Relaxed structures from a DFT study of one H2 molecule in hydrogenated amorphous silicon carbide (SiC:H) with 42% H (modelled as Si40C44H60)

They can include metastable forms, forms that only their symmetry keeps from distorting, and reference structures, such as a clean host or a free molecule. Many lattices were held, and may come from another functional. Learned potentials proposed many of the starting structures, and made any amorphous part.

A cell of the film with one added H2 (44 C, 62 H and 40 Si atoms), relaxed in r2SCAN+rVV10:
146
Lattice="11.2553 -0.079 0.1815 -0.0796 11.4437 -0.0946 0.1815 -0.0948 11.2771" pbc="T T T"
C 0.803 2.969 0.033
Si 0.411 6.756 0.019
H 6.106 7.74 0.085
C 2.02 5.872 0.325
C 6.638 2.796 0.351
C 1.706 0.069 0.587
H 9.596 5.541 0.554
H 1.787 8.828 0.664
H 3.27 3.543 0.858
Si 7.913 1.56 0.985
Si 1.927 4.157 0.966
H 2.718 6.437 0.951
H 4.354 9.975 0.985
C 9.384 2.785 1.069
Si 8.849 7.961 1.141
H 4.471 1.661 1.19
H 6.405 3.483 1.179
Si 11.029 11.229 1.183
H 7.591 5.782 1.287
Si 11.021 2.02 1.547
C 10.71 7.619 1.535
H 9.002 3.646 1.635
C 8.049 9.658 1.604
H -0.024 8.594 1.699
H 6.986 9.406 1.738
C 7.842 6.599 1.976
Si 2.39 0.716 2.239
C 4.207 1.391 2.214
H 10.692 6.938 2.399
H 6.895 6.989 2.362
H 5.413 10.345 2.497
H 4.038 4.163 2.749
H 0.446 4.958 2.739
C 7.419 0.933 2.753
C 0.886 1.835 2.807
C 1.496 4.61 2.762
H 8.383 6.167 2.827
H 3.871 7.874 2.785
Si 5.56 0.319 3.023
H 2.098 5.483 3.035
C 10.452 10.777 2.966
Si 8.512 10.865 3.015
H 4.202 7.417 3.274
Si 4.31 2.863 3.405
H 8.578 3.39 3.517
C 2.038 11.141 3.743
H 9.676 8.129 3.806
H 2.139 10.051 3.762
Si 7.561 2.393 3.933
Si 1.455 3.156 3.901
Si 0.384 0.486 3.986
C 5.882 3.096 4.337
H 6.087 5.867 4.335
Si 10.164 9.435 4.318
H 6.99 8.182 4.61
C 3.012 2.438 4.684
C 5.046 0.3 4.853
C 8.651 10.378 4.852
Si 3.171 0.558 5.103
H 9.81 4.671 5.09
H 3.305 5.409 5.115
H 5.23 10.756 5.141
Si 5.747 4.736 5.238
H 0.887 8.55 5.346
Si 7.627 9.052 5.643
Si 5.875 1.769 5.702
C 7.822 1.835 5.707
Si 0.108 3.065 5.729
H 10.232 6.62 5.782
C 11.213 8.983 5.813
C 10.981 1.055 5.909
C 3.962 4.956 5.872
C 9.902 4.141 6.044
Si 9.117 0.467 6.079
H 0.239 9.964 6.185
Si 3.254 3.265 6.313
H 4.428 8.284 6.523
Si 8.29 3.43 6.627
H 6.24 10.935 6.627
H 4.022 5.677 6.692
C 6.829 4.724 6.779
H 10.173 4.898 6.787
Si 10.221 7.681 6.819
C 6.576 9.928 6.817
C 2.586 0.236 6.924
H 2.517 8.963 6.896
C 1.486 3.056 7.08
C 8.419 8.079 7.117
C 4.799 2.341 7.153
Si 1.042 1.2 7.256
H 2.814 7.117 7.495
Si 5.256 8.969 7.55
Si 7.315 6.471 7.713
H 0.193 6.075 7.828
C 8.784 0.021 7.876
Si 2.644 10.072 7.857
Si 3.991 0.85 8.043
H 8.673 2.917 7.967
H 1.265 3.594 8.012
Si 5.797 3.668 8.072
Si 7.887 9.826 8.1
H 7.936 0.666 8.17
H 2.382 5.712 8.401
C 10.986 6.932 8.382
H 10.491 9.757 8.415
C 4.409 10.463 8.39
H 9.598 0.315 8.528
C 2.737 6.749 8.525
C 5.935 7.501 8.616
H 8.41 4.457 8.712
H 6.774 2.888 8.87
C 0.512 0.832 9.045
C 8.215 5.478 9.033
H 3.032 2.648 9.156
Si 1.21 7.673 9.236
C 4.828 4.671 9.325
Si 4.478 6.508 9.289
H 10.856 1.333 9.418
C 1.606 9.533 9.356
H 3.851 4.2 9.472
Si 11.273 10.427 9.488
C 3.32 1.683 9.598
H 10.169 3.046 9.563
Si 9.693 6.327 9.671
H 7.582 5.397 9.931
C 7.18 9.929 9.908
Si 5.368 10.562 9.998
H 9.299 8.586 10.064
Si 7.021 8.092 10.152
H 4.128 1.928 10.293
H 5.351 4.491 10.276
H 5.573 0.536 10.485
Si 1.722 1.347 10.478
C 8.824 7.719 10.519
H 2.643 5.739 10.609
H 4.39 6.874 10.714
H 7.31 3.285 10.844
Si 10.598 3.497 10.915
C 10.508 5.331 11.017
H 4.476 8.581 11.104
Si 2.447 9.834 11.056
C 10.283 10.327 11.056
H 5.885 2.324 11.22
C 4.3 9.658 11.215
H 10.435 9.265 11.272
Si 8.394 10.633 11.275

A cell of the film with one added H2 (44 C, 62 H and 40 Si atoms), relaxed in r2SCAN+rVV10:
146
Lattice="11.2553 -0.079 0.1815 -0.0796 11.4437 -0.0946 0.1815 -0.0948 11.2771" pbc="T T T"
Si 0.446 6.739 0.045
C 0.837 2.953 0.058
H 6.141 7.724 0.112
C 6.673 2.78 0.377
C 2.054 5.854 0.351
C 1.741 0.052 0.613
H 9.63 5.525 0.581
H 1.825 8.811 0.688
H 3.303 3.524 0.885
Si 7.948 1.544 1.011
Si 1.96 4.14 0.993
H 2.751 6.42 0.977
H 4.39 9.968 1.01
C 9.419 2.769 1.095
H 4.505 1.645 1.216
H 6.444 3.468 1.205
Si 8.885 7.945 1.167
Si 11.064 11.212 1.21
H 7.614 5.774 1.306
Si 11.056 2.003 1.573
C 10.747 7.605 1.56
C 8.084 9.641 1.63
H 9.036 3.629 1.661
H 0.013 8.58 1.722
H 7.021 9.389 1.765
C 7.881 6.581 2.002
C 4.242 1.374 2.24
Si 2.424 0.7 2.265
H 10.731 6.925 2.425
H 6.944 6.971 2.409
H 4.131 7.822 2.513
H 5.449 10.329 2.523
C 7.454 0.917 2.78
C 0.921 1.818 2.833
H 4.073 4.147 2.775
C 1.529 4.594 2.788
H 0.479 4.941 2.765
H 8.434 6.133 2.838
Si 5.595 0.302 3.049
Si 8.546 10.849 3.041
C 10.487 10.76 2.992
H 2.131 5.467 3.061
H 4.339 7.439 3.12
Si 4.345 2.846 3.431
H 8.614 3.373 3.545
H 9.712 8.113 3.832
H 2.175 10.034 3.787
C 2.073 11.124 3.768
Si 1.489 3.139 3.927
Si 0.419 0.469 4.012
Si 7.596 2.377 3.959
Si 10.198 9.419 4.344
C 5.917 3.081 4.363
H 6.121 5.853 4.362
H 7.025 8.166 4.638
C 3.046 2.422 4.71
C 5.081 0.284 4.88
C 8.685 10.361 4.879
Si 3.206 0.542 5.129
H 9.844 4.655 5.118
H 3.342 5.394 5.14
H 5.264 10.741 5.168
Si 5.782 4.721 5.264
H 0.921 8.535 5.373
Si 5.91 1.753 5.728
C 7.857 1.819 5.734
Si 7.662 9.035 5.669
Si 0.143 3.049 5.755
H 10.267 6.604 5.808
C 11.246 8.968 5.84
C 11.015 1.039 5.935
C 3.997 4.94 5.898
Si 9.151 0.451 6.105
C 9.937 4.125 6.072
H 0.272 9.949 6.213
Si 3.288 3.249 6.338
H 4.462 8.27 6.549
Si 8.325 3.414 6.654
H 4.056 5.661 6.718
H 6.276 10.919 6.655
C 6.864 4.708 6.805
H 10.208 4.881 6.815
Si 10.255 7.665 6.845
C 6.61 9.911 6.843
C 2.62 0.22 6.949
H 2.555 8.947 6.921
C 1.52 3.04 7.106
C 8.454 8.063 7.144
C 4.833 2.325 7.179
Si 1.076 1.185 7.281
H 2.849 7.101 7.521
Si 5.29 8.954 7.576
Si 7.349 6.455 7.74
C 8.819 0.005 7.902
H 0.227 6.059 7.855
Si 2.679 10.056 7.883
H 8.706 2.901 7.994
H 1.3 3.578 8.037
Si 4.025 0.835 8.069
Si 5.831 3.653 8.098
Si 7.922 9.81 8.126
H 7.971 0.65 8.197
H 2.416 5.696 8.427
C 11.02 6.916 8.408
H 10.526 9.74 8.442
C 4.444 10.447 8.415
H 9.633 0.298 8.553
C 2.772 6.733 8.551
C 5.97 7.485 8.643
H 8.444 4.441 8.739
H 6.807 2.873 8.896
C 0.546 0.816 9.071
C 8.249 5.462 9.06
H 3.066 2.632 9.182
Si 4.512 6.493 9.316
Si 1.244 7.657 9.262
H 10.891 1.317 9.443
C 4.862 4.656 9.353
C 1.641 9.517 9.382
H 3.887 4.184 9.502
Si 11.308 10.412 9.514
C 3.355 1.667 9.624
H 10.202 3.03 9.59
Si 9.727 6.311 9.698
C 7.216 9.913 9.934
H 7.616 5.382 9.958
Si 5.404 10.549 10.023
H 9.333 8.57 10.09
Si 7.056 8.076 10.178
H 4.162 1.912 10.319
H 5.388 4.476 10.302
H 5.611 0.523 10.506
Si 1.756 1.331 10.504
C 8.859 7.703 10.546
H 2.675 5.72 10.634
H 4.422 6.861 10.741
H 7.345 3.267 10.868
Si 10.632 3.481 10.941
C 10.542 5.315 11.044
H 4.515 8.57 11.13
Si 2.483 9.819 11.082
C 10.318 10.311 11.082
H 5.918 2.31 11.25
C 4.336 9.647 11.24
H 10.469 9.249 11.297
Si 8.429 10.617 11.301

A cell of the film with one added H2 (44 C, 62 H and 40 Si atoms), relaxed in r2SCAN+rVV10:
146
Lattice="11.2553 -0.079 0.1815 -0.0796 11.4437 -0.0946 0.1815 -0.0948 11.2771" pbc="T T T"
C 0.782 2.978 0.038
Si 0.384 6.761 0.03
H 6.092 7.766 0.075
C 1.996 5.884 0.344
C 6.617 2.803 0.354
H 9.56 5.545 0.539
C 1.685 0.077 0.594
H 1.764 8.839 0.675
H 3.248 3.551 0.868
Si 7.89 1.566 0.987
Si 1.904 4.165 0.977
H 2.684 6.452 0.978
H 4.34 9.959 0.99
C 9.363 2.79 1.07
H 7.264 5.999 1.073
Si 8.82 7.964 1.117
H 4.447 1.671 1.197
H 6.388 3.491 1.182
Si 11.008 11.237 1.189
C 10.674 7.622 1.539
Si 11 2.027 1.552
H 8.976 3.651 1.633
C 8.021 9.657 1.604
H 6.957 9.409 1.739
C 7.797 6.556 1.852
H 11.191 8.517 1.889
Si 2.367 0.724 2.245
C 4.184 1.396 2.22
H 8.423 5.846 2.402
H 10.644 6.941 2.404
H 5.388 10.349 2.5
H 7.045 6.93 2.553
C 7.395 0.938 2.755
C 0.863 1.842 2.814
H 4.008 4.167 2.763
C 1.469 4.613 2.774
H 0.418 4.957 2.751
Si 5.536 0.323 3.026
H 2.068 5.488 3.049
C 10.43 10.784 2.969
Si 8.488 10.87 3.014
Si 4.284 2.864 3.414
H 8.552 3.398 3.519
C 2.016 11.144 3.746
H 9.667 8.14 3.812
H 2.115 10.053 3.759
Si 7.536 2.399 3.936
Si 1.431 3.158 3.913
Si 0.363 0.49 3.99
C 5.855 3.1 4.344
H 5.988 5.875 4.339
Si 10.143 9.449 4.325
H 8.044 6.055 4.499
H 6.919 8.234 4.607
C 2.987 2.436 4.694
H 8.685 6.325 4.763
C 5.024 0.301 4.857
C 8.627 10.388 4.852
Si 3.149 0.556 5.109
H 9.806 4.631 5.096
H 3.267 5.406 5.141
H 5.213 10.759 5.146
Si 5.702 4.735 5.251
H 0.876 8.594 5.362
Si 7.597 9.068 5.639
Si 5.853 1.77 5.707
C 7.801 1.841 5.708
Si 0.093 3.06 5.747
H 10.306 6.627 5.809
C 11.194 9.015 5.825
C 10.963 1.054 5.914
C 3.923 4.948 5.896
Si 9.097 0.475 6.078
C 9.89 4.13 6.064
H 0.205 10.002 6.194
Si 3.227 3.256 6.327
H 4.409 8.299 6.52
Si 8.267 3.433 6.632
H 6.221 10.95 6.644
H 3.988 5.664 6.719
C 6.8 4.726 6.781
H 10.16 4.906 6.788
Si 10.219 7.701 6.828
C 6.557 9.94 6.825
C 2.566 0.233 6.93
H 2.496 8.959 6.91
C 1.467 3.047 7.096
C 8.403 8.078 7.097
C 4.779 2.338 7.16
Si 1.022 1.195 7.265
H 2.794 7.121 7.511
Si 5.237 8.977 7.551
Si 7.295 6.474 7.704
H 0.183 6.096 7.826
C 8.771 0.029 7.875
Si 2.623 10.072 7.867
H 8.632 2.916 7.975
H 1.247 3.586 8.027
Si 3.97 0.849 8.05
Si 5.773 3.67 8.077
Si 7.872 9.837 8.099
H 7.925 0.674 8.175
H 2.363 5.719 8.423
C 10.976 6.949 8.39
H 10.471 9.761 8.426
C 4.388 10.464 8.396
H 9.589 0.319 8.523
C 2.72 6.756 8.542
C 5.919 7.506 8.612
H 8.404 4.466 8.7
H 6.751 2.897 8.878
C 8.205 5.486 9.021
C 0.491 0.834 9.054
H 3.015 2.651 9.163
C 4.803 4.674 9.328
Si 4.465 6.513 9.296
Si 1.193 7.682 9.252
H 10.836 1.338 9.424
C 1.587 9.54 9.368
H 3.821 4.212 9.468
Si 11.253 10.432 9.499
C 3.3 1.685 9.605
H 10.148 3.048 9.565
Si 9.679 6.337 9.664
H 7.57 5.399 9.917
C 7.163 9.941 9.903
H 9.287 8.6 10.031
Si 5.349 10.568 10.003
Si 7.006 8.105 10.139
H 4.109 1.928 10.3
H 5.319 4.485 10.281
H 5.553 0.541 10.491
Si 1.702 1.354 10.486
C 8.812 7.738 10.496
H 2.628 5.76 10.632
H 4.386 6.873 10.723
H 7.287 3.291 10.845
Si 10.577 3.503 10.916
C 10.485 5.337 11.014
H 4.449 8.583 11.09
Si 2.428 9.842 11.066
C 10.261 10.333 11.065
H 5.861 2.332 11.227
C 4.281 9.66 11.217
H 10.412 9.271 11.28
Si 8.372 10.638 11.277

A cell of the film with one added H2 (44 C, 62 H and 40 Si atoms), relaxed in r2SCAN+rVV10:
146
Lattice="11.3069 0.6532 0.2007 0.643 11.8084 0.0345 0.1989 0.0314 11.1319" pbc="T T T"
Si 8.935 5.259 0.35
C 3.988 2.849 0.404
H 11.126 6.174 0.541
H 3.048 10.384 0.487
H 3.593 1.855 0.617
C 10.321 12.178 0.556
H 1.625 6.101 0.697
Si 9.09 2.146 0.801
C 7.168 2.273 0.776
Si 5.68 5.442 0.941
H 5.399 6.91 0.936
Si 1.453 8.518 0.89
C 10.851 9.273 1.06
Si 6.558 0.581 1.238
C 10.323 6.093 1.284
H 1.538 4.358 1.422
C 7.436 5.13 1.617
H 5.536 10.261 1.655
H 5.211 0.715 1.813
Si 3.956 4.049 1.822
C 8.181 8.249 1.856
Si 10.067 7.825 2.042
Si 10.066 10.936 2.007
H 10.704 5.444 2.079
H 2.997 1.062 2.211
Si 7.499 3.354 2.291
C 2.185 4.477 2.294
C 9.295 2.819 2.53
C 8.22 11.419 2.54
H 10.085 3.566 2.626
C 2.146 8.51 2.617
H 2.066 5.477 2.711
Si 7.553 6.65 2.682
C 5.617 9.98 2.716
H 2.789 7.641 2.809
H 5.021 9.069 2.797
H 2.751 9.409 2.785
H 1.853 3.754 3.048
Si 7.491 9.736 3.012
C 3.44 1.101 3.209
H 9.383 2.092 3.338
H 0.446 6.215 3.277
Si 4.618 2.609 3.457
H 5.327 5.871 3.489
C 6.53 2.497 3.596
H 8.67 6.433 3.65
H 5.397 7.618 3.64
C 5.994 6.712 3.726
C 11 7.613 3.78
Si 0.724 8.546 3.808
C 10.899 10.677 3.759
Si 4.838 11.296 3.846
H 2.604 1.303 3.9
H 11.511 11.564 4
Si 7.087 0.747 4.066
H 0.156 1.481 4.186
H 8.064 4.9 4.56
H 3.786 10.574 4.632
H 0.369 0.964 4.681
H 3.29 5.607 4.788
C 8.035 9.65 4.914
H 0.937 4.204 4.972
C 6.139 11.931 4.994
H 9.281 1.32 5.17
C 4.505 3.205 5.218
H 1.3 8.69 5.174
Si 9.64 10.688 5.219
Si 6.401 3.355 5.253
C 8.456 0.625 5.358
C 7.469 4.852 5.488
Si 6.596 6.498 5.47
Si 10.395 7.177 5.609
H 1.517 2.752 5.744
Si 3.261 4.464 5.753
Si 8.28 8.031 5.841
C 1.488 3.843 5.852
Si 6.71 10.514 6.044
Si 4.879 1.531 6.072
H 9.474 3.339 6.128
H 2.603 0.742 6.302
H 11.472 7.9 6.332
H 5.624 9.515 6.296
H 5.479 6.574 6.446
C 6.535 2.145 6.64
Si 8.811 4.523 6.753
C 3.382 0.988 7.037
H 10.927 9.509 7.013
C 10.213 10.335 7
H 0.773 11.728 7.02
Si 7.774 0.853 7.108
H 3.633 5.064 7.057
C 10.17 5.813 7.069
H 11.1 2.522 7.285
Si 0.422 4.175 7.379
H 2.649 7.993 7.479
H 2.982 1.776 7.684
C 8.35 8.145 7.714
C 7.424 11.152 7.693
H 4.175 11.898 7.67
H 5.454 4.278 7.83
Si 11.05 11.66 8.018
Si 6.415 3.174 8.075
Si 8.743 9.86 8.135
C 11.1 3.159 8.172
H 7.377 7.916 8.16
H 11.501 8.424 8.238
H 6.529 6.263 8.326
C 8.06 4.007 8.385
H 3.189 10.602 8.499
H 0.549 2.066 8.64
Si 9.657 7.012 8.554
C 2.757 7.903 8.572
C 9.005 1.002 8.687
H 2.48 4.297 8.736
C 1.513 4.814 8.828
H 3.817 7.671 8.764
H 4.609 2.161 9.046
Si 9.454 2.916 9.058
C 11.215 7.893 9.16
Si 6.486 11.922 9.229
C 5.673 1.975 9.257
Si 7.297 5.473 9.313
Si 1.618 6.619 9.348
Si 2.368 9.635 9.256
C 11.874 10.79 9.429
H 5.145 11.292 9.35
H 1.029 4.364 9.715
H 5.021 4.896 9.882
C 9.135 9.775 9.975
C 8.624 6.535 10.134
Si 10.863 9.369 10.237
H 0.886 0.77 10.299
Si 9.188 11.642 10.317
C 5.98 4.734 10.398
H 3.614 3.275 10.681
H 6.717 8.544 10.694
Si 0.921 11.257 10.67
Si 5.934 2.88 10.833
C 9.803 3.569 10.815
C 7.375 11.572 10.804
H 10.899 3.676 10.889
Si 8.169 8.332 10.967
H 7.188 10.517 11.006
C 2.124 6.926 11.148
C 2.339 10.056 11.125
H 3.23 6.919 11.159

A cell of the film with one added H2 (44 C, 62 H and 40 Si atoms), relaxed in r2SCAN+rVV10:
146
Lattice="11.3069 0.6532 0.2007 0.643 11.8084 0.0345 0.1989 0.0314 11.1319" pbc="T T T"
Si 8.937 5.265 0.348
C 3.984 2.858 0.402
H 11.128 6.18 0.536
H 3.05 10.4 0.475
H 3.588 1.862 0.611
C 10.325 12.189 0.551
H 1.624 6.114 0.692
Si 9.09 2.156 0.802
C 7.167 2.28 0.774
Si 5.683 5.445 0.941
H 5.396 6.912 0.935
Si 1.456 8.531 0.882
C 10.854 9.282 1.058
Si 6.562 0.586 1.236
C 10.326 6.1 1.28
H 1.075 1.574 1.362
H 1.542 4.386 1.44
C 7.438 5.135 1.616
H 5.54 10.27 1.656
H 5.216 0.718 1.813
Si 3.959 4.054 1.823
H 0.519 1.485 1.852
C 8.185 8.254 1.853
Si 10.072 7.833 2.039
Si 10.074 10.946 2.003
H 10.709 5.451 2.075
H 3.054 1.036 2.186
Si 7.494 3.358 2.292
C 2.199 4.513 2.302
C 9.289 2.832 2.532
C 8.226 11.425 2.537
H 10.065 3.594 2.623
C 2.151 8.526 2.609
H 2.101 5.523 2.699
Si 7.555 6.655 2.68
C 5.623 9.982 2.715
H 2.802 7.663 2.8
H 5.029 9.07 2.791
H 2.749 9.431 2.775
Si 7.497 9.74 3.008
H 1.861 3.812 3.073
C 3.451 1.092 3.2
H 9.396 2.111 3.344
H 0.452 6.227 3.273
Si 4.617 2.606 3.455
H 5.329 5.877 3.485
C 6.527 2.499 3.596
H 8.671 6.437 3.649
H 5.399 7.624 3.637
C 5.995 6.718 3.724
C 11.004 7.624 3.776
Si 0.73 8.558 3.803
C 10.909 10.694 3.758
H 2.582 1.297 3.851
Si 4.845 11.292 3.852
H 11.52 11.583 4.005
Si 7.091 0.751 4.065
H 8.058 4.902 4.558
H 3.796 10.57 4.638
H 3.287 5.603 4.798
C 8.042 9.654 4.91
H 0.928 4.241 4.967
C 6.146 11.931 4.995
H 9.287 1.325 5.17
C 4.5 3.199 5.216
H 1.307 8.696 5.17
Si 9.645 10.694 5.216
Si 6.397 3.357 5.252
C 8.46 0.631 5.357
C 7.464 4.855 5.487
Si 6.595 6.503 5.468
Si 10.397 7.182 5.605
H 1.473 2.75 5.697
C 1.471 3.84 5.834
Si 3.251 4.451 5.752
Si 8.283 8.034 5.838
Si 6.718 10.515 6.044
Si 4.881 1.528 6.072
H 9.471 3.342 6.125
H 2.606 0.738 6.303
H 11.477 7.9 6.329
H 5.634 9.513 6.294
H 5.477 6.582 6.443
C 6.535 2.148 6.639
Si 8.808 4.527 6.75
C 3.384 0.99 7.037
H 10.929 9.512 7.009
C 10.214 10.337 6.996
H 0.774 11.73 7.016
Si 7.776 0.858 7.107
H 3.616 5.04 7.062
C 10.167 5.816 7.065
H 11.098 2.521 7.285
Si 0.417 4.175 7.372
H 2.649 7.995 7.471
H 2.983 1.786 7.675
C 8.35 8.148 7.711
C 7.428 11.155 7.692
H 4.174 11.907 7.681
H 5.452 4.281 7.829
Si 11.051 11.662 8.013
Si 6.414 3.177 8.074
Si 8.746 9.863 8.133
C 11.098 3.163 8.17
H 7.376 7.92 8.156
H 11.497 8.426 8.236
H 6.528 6.266 8.324
C 8.059 4.01 8.384
H 3.181 10.604 8.481
H 0.548 2.073 8.639
Si 9.655 7.014 8.551
C 2.757 7.906 8.564
C 9.007 1.006 8.685
H 2.474 4.293 8.736
C 1.51 4.816 8.82
H 3.816 7.673 8.755
H 4.607 2.162 9.044
Si 9.453 2.921 9.057
C 11.213 7.893 9.158
Si 2.367 9.638 9.245
Si 6.488 11.925 9.228
C 5.671 1.977 9.257
Si 7.296 5.477 9.312
Si 1.617 6.622 9.341
H 5.148 11.292 9.349
C 11.871 10.784 9.422
H 1.017 4.372 9.705
H 5.019 4.903 9.883
C 9.136 9.779 9.973
C 8.623 6.539 10.132
H 0.874 0.762 10.227
Si 10.863 9.37 10.233
Si 9.19 11.648 10.314
C 5.979 4.739 10.396
H 3.612 3.285 10.678
H 6.717 8.549 10.694
Si 0.919 11.263 10.651
Si 5.932 2.885 10.831
C 9.804 3.575 10.813
C 7.377 11.577 10.802
H 10.9 3.68 10.887
Si 8.17 8.337 10.964
H 7.191 10.522 11.005
C 2.126 6.936 11.14
C 2.34 10.069 11.113
H 3.231 6.926 11.151

A cell of the film with one added H2 (44 C, 62 H and 40 Si atoms), relaxed in r2SCAN+rVV10:
146
Lattice="11.3069 0.6532 0.2007 0.643 11.8084 0.0345 0.1989 0.0314 11.1319" pbc="T T T"
Si 8.935 5.261 0.35
C 3.984 2.852 0.401
H 11.125 6.176 0.539
H 3.046 10.39 0.486
H 3.582 1.858 0.605
C 10.317 12.18 0.553
H 1.625 6.104 0.696
Si 9.084 2.148 0.801
C 7.165 2.274 0.776
Si 5.679 5.442 0.941
H 5.395 6.909 0.935
Si 1.454 8.521 0.888
C 10.852 9.276 1.061
Si 6.559 0.581 1.237
C 10.323 6.095 1.283
H 1.538 4.356 1.418
C 7.434 5.131 1.617
H 5.537 10.261 1.658
H 5.213 0.713 1.813
Si 3.954 4.047 1.822
C 8.182 8.25 1.856
Si 10.068 7.827 2.041
Si 10.069 10.94 2.007
H 0.974 0.713 2.148
H 0.309 1.046 2.074
H 10.707 5.447 2.077
H 3.055 1.054 2.186
Si 7.495 3.356 2.291
C 2.183 4.476 2.292
C 9.292 2.826 2.531
C 8.222 11.421 2.54
H 10.074 3.58 2.623
C 2.147 8.515 2.615
H 2.063 5.475 2.709
Si 7.552 6.651 2.682
C 5.62 9.978 2.717
H 2.793 7.648 2.808
H 5.026 9.066 2.797
H 2.75 9.417 2.781
H 1.848 3.752 3.043
Si 7.494 9.736 3.012
C 3.455 1.096 3.201
H 9.389 2.106 3.345
H 0.448 6.22 3.276
Si 4.622 2.608 3.457
H 5.327 5.871 3.488
C 6.531 2.498 3.598
H 8.669 6.433 3.65
H 5.396 7.618 3.638
C 5.993 6.713 3.726
C 11.001 7.618 3.779
Si 0.726 8.551 3.807
C 10.904 10.686 3.762
H 2.593 1.302 3.859
Si 4.845 11.292 3.85
H 11.514 11.574 4.008
Si 7.091 0.747 4.066
H 8.06 4.9 4.561
H 3.791 10.574 4.635
H 3.28 5.595 4.787
C 8.038 9.65 4.913
H 0.927 4.228 4.966
C 6.144 11.929 4.996
H 9.288 1.318 5.171
C 4.502 3.199 5.218
H 1.302 8.691 5.174
Si 9.643 10.689 5.22
Si 6.399 3.354 5.255
C 8.459 0.626 5.359
C 7.466 4.853 5.489
Si 6.594 6.499 5.47
Si 10.395 7.177 5.608
H 1.476 2.743 5.705
Si 3.25 4.449 5.748
C 1.471 3.833 5.836
Si 8.281 8.03 5.841
Si 6.715 10.512 6.045
Si 4.88 1.527 6.072
H 9.472 3.339 6.129
H 2.604 0.74 6.302
H 11.473 7.898 6.331
H 5.628 9.512 6.297
H 5.475 6.576 6.445
C 6.536 2.145 6.64
Si 8.809 4.524 6.753
C 3.383 0.987 7.036
H 10.928 9.509 7.013
C 10.213 10.334 7
H 0.77 11.728 7.015
Si 7.776 0.854 7.109
H 3.614 5.047 7.055
C 10.168 5.813 7.068
H 11.1 2.516 7.29
Si 0.418 4.171 7.374
H 2.649 7.996 7.478
H 2.983 1.78 7.679
C 8.35 8.145 7.714
C 7.426 11.152 7.693
H 4.172 11.901 7.675
H 5.451 4.277 7.829
Si 11.05 11.66 8.016
Si 6.414 3.174 8.075
Si 8.745 9.859 8.135
C 11.099 3.159 8.174
H 7.376 7.916 8.159
H 11.5 8.425 8.238
H 6.528 6.263 8.325
C 8.059 4.007 8.386
H 3.188 10.603 8.497
H 0.547 2.07 8.645
Si 9.656 7.011 8.554
C 2.757 7.905 8.571
C 9.005 1.003 8.687
H 2.478 4.295 8.732
C 1.512 4.814 8.82
H 3.816 7.673 8.762
H 4.608 2.159 9.045
Si 9.452 2.917 9.059
C 11.214 7.893 9.16
Si 6.487 11.922 9.229
C 5.672 1.974 9.257
Si 7.295 5.474 9.313
Si 1.618 6.619 9.345
Si 2.367 9.637 9.254
H 5.146 11.29 9.348
C 11.873 10.789 9.428
H 1.023 4.366 9.706
H 5.019 4.898 9.882
C 9.135 9.775 9.975
C 8.623 6.535 10.134
Si 10.863 9.369 10.237
H 0.88 0.771 10.287
Si 9.187 11.642 10.317
C 5.978 4.735 10.397
H 3.614 3.284 10.679
H 6.716 8.544 10.695
Si 0.918 11.26 10.667
Si 5.931 2.88 10.832
C 9.802 3.57 10.815
C 7.374 11.572 10.804
H 10.898 3.675 10.89
Si 8.169 8.333 10.967
H 7.187 10.517 11.006
C 2.125 6.928 11.145
C 2.337 10.06 11.123
H 3.23 6.92 11.157
